Relaxed structures: Zn0.0625Cd0.9375Se/ZnTe on MgSe0.6875Te0.3125(001)

Each layer is strained to the substrate's lattice, and an alloy is one quasirandom cell.

Bulk ZnTe, strained in its (001) plane (ZnTe), relaxed in r2SCAN+rVV10:
{"group": "I-4m2", "cell": {"a": 4.311, "c": 6.079}, "sites": [["Te", "2d", 0, 0.5, 0.75], ["Zn", "2a", 0, 0, 0]]}

A superlattice of the two layers (22 Cd, 24 Se, 24 Te and 26 Zn atoms), relaxed in r2SCAN:
96
Lattice="8.6211 0 0 0 8.6211 0 0 0 36.4514" pbc="T T T"
Zn 0 0 0.731
Cd 4.31 0 0.746
Cd 0 4.311 0.725
Cd 4.311 4.311 0.745
Se 2.036 0 2.152
Se 6.585 0 2.152
Se 2.153 4.311 2.268
Se 6.468 4.311 2.268
Cd 2.136 2.124 3.755
Cd 6.485 2.124 3.755
Cd 2.136 6.497 3.755
Cd 6.485 6.497 3.755
Se 4.311 2.146 5.277
Se 0 2.154 5.312
Se 0 6.467 5.312
Se 4.311 6.475 5.277
Cd 0 0 6.841
Cd 4.311 0 6.828
Cd 0 4.311 6.845
Cd 4.311 4.311 6.833
Se 2.157 0 8.362
Se 6.464 0 8.362
Se 2.15 4.311 8.389
Se 6.471 4.311 8.389
Cd 2.126 2.139 9.917
Cd 6.496 2.139 9.917
Cd 2.126 6.482 9.917
Cd 6.496 6.482 9.917
Se 4.311 2.156 11.404
Se 4.311 6.465 11.404
Se 0 2.041 11.507
Se 0 6.58 11.507
Zn 0 0 12.92
Cd 4.311 0 12.932
Cd 0 4.311 12.911
Cd 4.311 4.311 12.928
Se 2.038 0 14.331
Se 6.583 0 14.331
Se 2.151 4.311 14.446
Se 6.47 4.311 14.446
Cd 2.133 2.121 15.927
Cd 6.488 2.121 15.927
Cd 2.133 6.5 15.927
Cd 6.488 6.5 15.927
Se 0 2.149 17.504
Se 4.311 2.133 17.453
Se 0 6.472 17.504
Se 4.311 6.488 17.453
Zn 4.311 4.311 18.724
Zn 0 0 18.781
Zn 4.311 0 18.765
Zn 0 4.311 18.773
Te 2.16 0 20.28
Te 6.461 0 20.28
Te 2.168 4.311 20.262
Te 6.453 4.311 20.262
Zn 2.158 2.158 21.788
Zn 6.463 2.158 21.788
Zn 2.158 6.463 21.788
Zn 6.463 6.463 21.788
Te 0 2.158 23.307
Te 4.311 2.156 23.313
Te 0 6.463 23.307
Te 4.311 6.465 23.313
Zn 0 0 24.832
Zn 4.311 0 24.834
Zn 0 4.311 24.833
Zn 4.311 4.311 24.835
Te 2.156 0 26.353
Te 6.465 0 26.353
Te 2.156 4.311 26.351
Te 6.465 4.311 26.351
Zn 2.157 2.157 27.871
Zn 6.464 2.157 27.871
Zn 2.157 6.464 27.871
Zn 6.464 6.464 27.871
Te 0 2.158 29.388
Te 4.311 2.162 29.402
Te 0 6.463 29.388
Te 4.311 6.459 29.402
Zn 0 0 30.905
Zn 4.31 0 30.916
Zn 0 4.311 30.915
Zn 4.31 4.311 30.944
Te 2.15 0 32.424
Te 6.471 0 32.424
Te 2.135 4.31 32.458
Te 6.486 4.311 32.458
Zn 2.128 2.141 33.967
Zn 6.493 2.141 33.967
Zn 2.128 6.48 33.967
Zn 6.493 6.48 33.967
Te 4.31 2.156 35.427
Te 4.31 6.465 35.427
Te 0 2.058 35.526
Te 0 6.563 35.526
